Relaxed surfaces of SiNi3 (Pm-3m)

Miller indices refer to the conventional cell with roughly a = 3.5 Å. A slab's termination, or an adsorbate's site, needn't be the most stable one. Unless it was free, the lattice is the bulk crystal's, which may come from another functional.

A (221) slab (54 Ni and 18 Si atoms), relaxed in r2SCAN:
72
Lattice="4.8995 0 0 0 14.6986 0 0 0 24.3735" pbc="T T F"
Si 0 14.511 7.137
Ni 2.45 14.621 7.057
Ni 1.244 12.595 7.607
Ni 3.655 12.595 7.607
Ni 1.197 5.254 7.702
Ni 3.703 5.254 7.702
Si 2.45 10.591 8.15
Ni 2.45 3.24 8.174
Si 0 3.271 8.212
Ni 0 10.584 8.181
Ni 1.207 1.238 8.631
Ni 3.693 1.238 8.631
Ni 1.223 8.598 8.725
Ni 3.677 8.598 8.725
Si 0 6.615 9.23
Ni 2.45 6.552 9.306
Si 2.45 13.874 9.277
Ni 0 13.851 9.351
Ni 1.229 4.506 9.918
Ni 3.67 4.506 9.918
Ni 1.225 11.823 9.892
Ni 3.674 11.823 9.892
Ni 0 2.444 10.44
Si 2.45 2.443 10.429
Si 0 9.782 10.448
Ni 2.45 9.784 10.464
Ni 1.231 0.416 11.003
Ni 3.668 0.416 11.003
Ni 1.223 7.751 11.038
Ni 3.676 7.751 11.038
Ni 0 5.729 11.617
Si 2.45 5.736 11.625
Si 0 13.066 11.633
Ni 2.45 13.071 11.604
Ni 1.225 3.675 12.187
Ni 3.675 3.675 12.187
Ni 1.225 11.024 12.187
Ni 3.675 11.024 12.187
Si 0 1.613 12.748
Si 2.45 8.982 12.741
Ni 2.45 1.62 12.756
Ni 0 8.977 12.769
Ni 1.226 14.297 13.335
Ni 3.673 14.297 13.335
Ni 1.219 6.933 13.371
Ni 3.681 6.933 13.371
Si 0 4.906 13.945
Ni 2.45 4.905 13.933
Ni 0 12.264 13.909
Si 2.45 12.266 13.926
Ni 1.22 2.843 14.455
Ni 3.679 2.843 14.455
Ni 1.225 10.225 14.482
Ni 3.675 10.225 14.482
Ni 2.45 8.197 15.022
Si 2.45 0.734 15.143
Ni 0 0.797 15.067
Si 0 8.173 15.096
Ni 1.227 13.45 15.649
Ni 3.673 13.45 15.649
Ni 1.243 6.111 15.743
Ni 3.657 6.111 15.743
Ni 0 4.109 16.2
Si 2.45 4.079 16.161
Si 0 11.457 16.224
Ni 2.45 11.464 16.192
Ni 1.253 2.095 16.671
Ni 3.647 2.095 16.671
Ni 1.206 9.453 16.767
Ni 3.694 9.453 16.767
Si 2.45 7.537 17.236
Ni 0 7.427 17.317
